Relaxed structures: K0.5Ag0.5SbO3/KTaO3 on K0.5Ag0.5SbO3(001)

Each layer is strained to the substrate's lattice, and an alloy is one ordered cell. In a superlattice, the layers' middles were held while the interfaces relaxed.

Bulk K0.5Ag0.5SbO3, strained in its (001) plane, started from a⁻a⁻c⁻ tilts (K0.5Ag0.5SbO3), relaxed in r2SCAN:
{"group": "P2/c", "cell": {"a": 5.564, "b": 5.564, "c": 7.882, "beta": 90.13}, "sites": [["Ag", "2f", 0.5, 0.0016, 0.25], ["K", "2e", 0, 0.4987, 0.75], ["O", "2e", 0, 0.0378, 0.75], ["O", "2f", 0.5, 0.4377, 0.75], ["O", "4g", 0.2252, 0.275, 0.0198], ["O", "4g", 0.2774, 0.2234, 0.4698], ["Sb", "2a", 0, 0, 0], ["Sb", "2b", 0.5, 0.5, 0]]}
